Relaxed structures: Pm-3m PrHg(110) on Pnma Cr3C2(001)

3 cells of PrHg(110) on 4 of Cr3C2(001), with [1-10] along [100]; the film is strained by +0.4% and −2.8% in the plane and +1.9% along its normal. The learned potential PET-MAD placed the film on the substrate, for up to three pairs of terminations. DFT then relaxed up to 6 Å on each side of the interface, with the rest of the substrate held and the rest of the film rigid, and the same atoms of each slab alone.

The interface (32 C, 48 Cr, 15 Hg and 15 Pr atoms), relaxed in r2SCAN+rVV10:
110
Lattice="0 5.4321 0 -11.1592 0 0 0 0 38.4" pbc="T T F"
C -9.071 3.154 7.495
C -6.281 3.154 7.495
C -3.492 3.154 7.495
C -0.702 3.154 7.495
Cr -10.465 1.8 7.655
Cr -7.676 1.8 7.655
Cr -4.886 1.8 7.655
Cr -2.096 1.8 7.655
Cr -10.464 4.395 8.037
Cr -7.675 4.395 8.037
Cr -4.885 4.395 8.037
Cr -2.095 4.395 8.037
C -9.069 0.463 8.225
C -6.279 0.463 8.225
C -3.49 0.463 8.225
C -0.7 0.463 8.225
Cr -9.067 2.804 9.583
Cr -6.277 2.804 9.583
Cr -3.488 2.804 9.583
Cr -0.698 2.804 9.583
Cr -10.465 0.763 9.8
Cr -7.675 0.763 9.8
Cr -4.885 0.763 9.8
Cr -2.095 0.763 9.8
C -10.462 4.19 10.029
C -7.673 4.19 10.029
C -4.883 4.19 10.029
C -2.093 4.19 10.029
C -9.069 1.323 11.162
C -6.279 1.323 11.162
C -3.489 1.323 11.162
C -0.699 1.323 11.162
Cr -9.069 4.733 11.383
Cr -6.279 4.733 11.383
Cr -3.49 4.733 11.383
Cr -0.7 4.733 11.383
Cr -10.464 2.659 11.761
Cr -7.674 2.659 11.761
Cr -4.884 2.659 11.761
Cr -2.094 2.659 11.761
C -10.464 4.915 12.909
C -7.669 4.896 12.908
C -4.884 4.875 12.902
C -2.099 4.896 12.908
Cr -9.064 1.03 13.182
Cr -6.277 1.018 13.193
Cr -3.492 1.018 13.193
Cr -0.704 1.03 13.182
Cr -9.072 3.744 13.709
Cr -6.281 3.712 13.726
Cr -3.487 3.711 13.726
Cr -0.696 3.744 13.709
C -10.463 2.188 14.012
C -7.664 2.17 14.029
C -2.104 2.17 14.029
C -4.884 2.135 14.06
Cr -10.463 0.018 15.129
Cr -7.669 5.414 15.129
Cr -4.884 5.388 15.121
Cr -2.098 5.414 15.128
Cr -9.068 2.091 15.531
Cr -0.7 2.091 15.531
Cr -6.258 2.035 15.608
Cr -3.51 2.035 15.607
C -6.291 4.015 15.733
C -3.477 4.016 15.732
C -9.09 4.086 15.73
C -0.678 4.086 15.73
C -7.64 1.393 16.839
C -2.127 1.395 16.839
C -10.463 1.513 16.877
Cr -10.464 3.541 17.043
Cr -7.737 3.485 17.027
Cr -2.03 3.485 17.027
C -4.884 1.448 17.081
Cr -4.883 3.487 17.057
Cr -9.051 0.16 17.192
Cr -0.716 0.161 17.191
Cr -6.248 5.406 17.19
Cr -3.519 5.406 17.189
Pr -6.644 1.949 19.238
Pr -3.118 1.949 19.24
Pr -10.46 1.774 19.512
Hg -8.607 4.456 19.54
Hg -1.151 4.454 19.539
Hg -4.881 4.613 19.578
Pr -6.744 4.734 22.142
Pr -3.014 4.734 22.141
Hg -8.548 2.058 22.248
Hg -1.209 2.058 22.248
Pr -10.459 4.742 22.197
Hg -4.879 2.018 22.254
Pr -10.459 1.942 24.912
Pr -6.739 1.942 24.912
Pr -3.019 1.942 24.912
Hg -8.599 4.658 24.912
Hg -4.879 4.658 24.912
Hg -1.159 4.658 24.912
Pr -10.458 4.652 27.661
Pr -6.739 4.652 27.661
Pr -3.019 4.652 27.661
Hg -8.591 1.94 27.927
Hg -4.871 1.94 27.927
Hg -1.151 1.94 27.927
Hg -8.603 4.64 30.429
Hg -4.883 4.64 30.429
Hg -1.163 4.64 30.429
Pr -10.463 1.923 30.655
Pr -6.743 1.923 30.655
Pr -3.023 1.923 30.655

The strained slab of Pm-3m PrHg(110) alone (15 Hg and 15 Pr atoms), relaxed in r2SCAN+rVV10:
30
Lattice="0 5.4321 0 -11.1592 0 0 0 0 25.6" pbc="T T F"
Pr -10.454 1.931 7.357
Pr -6.734 1.931 7.356
Pr -3.014 1.931 7.356
Hg -8.594 4.648 7.397
Hg -4.874 4.648 7.397
Hg -1.154 4.648 7.397
Hg -8.594 1.933 9.99
Hg -4.874 1.933 9.989
Hg -1.155 1.933 9.99
Pr -10.454 4.65 10.083
Pr -6.734 4.65 10.083
Pr -3.014 4.65 10.083
Pr -10.456 1.942 12.785
Pr -6.736 1.942 12.785
Pr -3.016 1.942 12.785
Hg -8.596 4.658 12.785
Hg -4.876 4.658 12.785
Hg -1.156 4.658 12.785
Pr -10.455 4.653 15.534
Pr -6.736 4.653 15.534
Pr -3.016 4.653 15.534
Hg -8.587 1.941 15.8
Hg -4.868 1.941 15.8
Hg -1.148 1.941 15.8
Hg -8.6 4.64 18.302
Hg -4.88 4.64 18.302
Hg -1.16 4.64 18.302
Pr -10.46 1.924 18.528
Pr -6.74 1.924 18.528
Pr -3.02 1.924 18.528

The interface (32 C, 48 Cr, 15 Hg and 15 Pr atoms), relaxed in r2SCAN+rVV10:
110
Lattice="0 5.4321 0 -11.1592 0 0 0 0 38.4" pbc="T T F"
Cr -10.46 5.384 7.435
Cr -7.67 5.384 7.435
Cr -4.88 5.384 7.435
Cr -2.09 5.384 7.435
Cr -9.071 1.985 7.61
Cr -6.281 1.985 7.61
Cr -3.491 1.985 7.61
Cr -0.701 1.985 7.61
C -9.065 4.061 7.86
C -6.275 4.061 7.86
C -3.486 4.061 7.86
C -0.696 4.061 7.86
C -10.464 1.438 8.89
C -7.674 1.438 8.89
C -4.884 1.438 8.89
C -2.095 1.438 8.89
Cr -10.461 3.42 9.102
Cr -7.671 3.42 9.102
Cr -4.881 3.42 9.102
Cr -2.092 3.42 9.102
Cr -9.067 0.064 9.49
Cr -6.277 0.064 9.49
Cr -3.487 0.064 9.49
Cr -0.697 0.064 9.49
C -9.066 3.276 10.669
C -6.276 3.276 10.669
C -3.486 3.276 10.669
C -0.697 3.276 10.669
Cr -10.461 1.73 10.937
Cr -7.672 1.73 10.937
Cr -4.882 1.73 10.937
Cr -2.092 1.73 10.937
Cr -10.462 4.431 11.475
Cr -7.672 4.431 11.475
Cr -4.882 4.431 11.475
Cr -2.093 4.431 11.475
C -9.066 0.556 11.74
C -6.277 0.556 11.74
C -3.487 0.556 11.74
C -0.697 0.556 11.74
Cr -9.069 2.813 12.927
Cr -6.28 2.815 12.922
Cr -3.486 2.816 12.921
Cr -0.694 2.814 12.925
Cr -10.46 0.746 13.267
Cr -7.679 0.752 13.261
Cr -4.885 0.758 13.257
Cr -2.084 0.753 13.259
C -10.46 4.165 13.507
C -7.681 4.167 13.498
C -4.884 4.167 13.484
C -2.083 4.167 13.494
C -9.065 1.32 14.598
C -6.276 1.329 14.579
C -3.488 1.331 14.569
C -0.699 1.321 14.594
Cr -6.279 4.713 14.849
Cr -3.487 4.711 14.844
Cr -9.071 4.728 14.877
Cr -0.691 4.724 14.873
Cr -10.462 2.671 15.082
Cr -7.669 2.682 15.078
Cr -4.883 2.699 15.084
Cr -2.094 2.686 15.075
C -4.879 4.999 16.338
C -10.464 5.022 16.438
C -7.655 5.023 16.4
C -2.11 5.021 16.383
Cr -3.507 1.085 16.537
Cr -9.037 1.094 16.609
Cr -6.243 1.082 16.558
Cr -0.74 1.09 16.602
C -7.653 2.343 17.117
C -2.112 2.337 17.132
C -10.466 2.358 17.101
Cr -9.059 3.715 17.133
Cr -6.262 3.713 17.111
Cr -3.499 3.712 17.107
Cr -0.709 3.718 17.128
C -4.878 2.305 17.239
Pr -10.548 1.018 19.272
Pr -6.924 1.098 19.309
Pr -3.072 1.122 19.305
Hg -4.974 3.873 19.736
Hg -8.67 3.832 19.837
Hg -1.323 3.854 19.809
Hg -8.713 1.179 22.118
Hg -4.988 1.193 22.051
Hg -1.262 1.18 22.101
Pr -10.578 3.87 22.332
Pr -6.817 3.896 22.368
Pr -3.149 3.899 22.375
Pr -10.568 1.122 25.018
Pr -6.848 1.122 25.018
Pr -3.128 1.122 25.018
Hg -8.708 3.838 25.018
Hg -4.988 3.838 25.018
Hg -1.268 3.838 25.018
Pr -10.567 3.832 27.767
Pr -6.847 3.832 27.767
Pr -3.128 3.832 27.767
Hg -8.699 1.121 28.034
Hg -4.98 1.121 28.034
Hg -1.26 1.121 28.034
Hg -8.711 3.82 30.535
Hg -4.992 3.82 30.535
Hg -1.272 3.82 30.535
Pr -10.572 1.103 30.761
Pr -6.852 1.103 30.761
Pr -3.132 1.103 30.761
